Relaxed surfaces of Pb3MoO6 (P-1)

Miller indices refer to the conventional cell with roughly a = 7.5 Å, b = 5.8 Å, c = 8.6 Å, alpha = 91.0°, beta = 103.0°, gamma = 91.0°. A slab's termination, or an adsorbate's site, needn't be the most stable one. Unless it was free, the lattice is the bulk crystal's, which may come from another functional.

A (10-1) slab (4 Mo, 24 O and 12 Pb atoms), relaxed in r2SCAN with the first 20 atoms held:
40
Lattice="5.7914 0 0 0.1526 9.7525 0 0 0 29.2176" pbc="T T F"
O 3.059 8.368 11.717
O 5.916 8.351 11.746
Pb 4.342 2.781 12.044
Pb 1.439 0.403 12.59
O 5.813 5.587 12.968
O 2.846 5.694 12.951
Pb 4.458 7.646 13.282
O 1.522 3.156 13.35
O 4.355 0.92 13.745
Mo 1.467 4.87 13.699
Mo 4.353 1.191 15.519
O 1.464 5.141 15.472
O 4.297 2.905 15.867
Pb 1.513 8.168 15.936
O 5.797 0.475 16.249
O 2.973 0.368 16.266
Pb 4.38 5.659 16.628
Pb 1.477 3.28 17.173
O 2.913 7.446 17.5
O 5.847 7.463 17.471
O 4.325 4.372 7.645
Mo 4.35 4.859 9.282
Pb 1.462 2.369 9.506
O 4.258 6.609 9.47
O 5.811 4.187 10.112
O 2.948 4.124 10.169
Pb 4.505 9.407 10.186
Pb 1.635 6.829 10.885
O 0.038 1.374 11.015
O 2.882 1.353 11.022
O 2.937 4.708 18.196
O 5.781 4.687 18.203
Pb 4.337 8.985 18.332
O 2.872 1.937 19.049
Pb 1.467 6.407 19.031
O 5.8 1.874 19.106
Pb 4.357 3.692 19.711
O 1.714 9.204 19.748
Mo 1.469 1.202 19.935
O 1.494 1.689 21.573
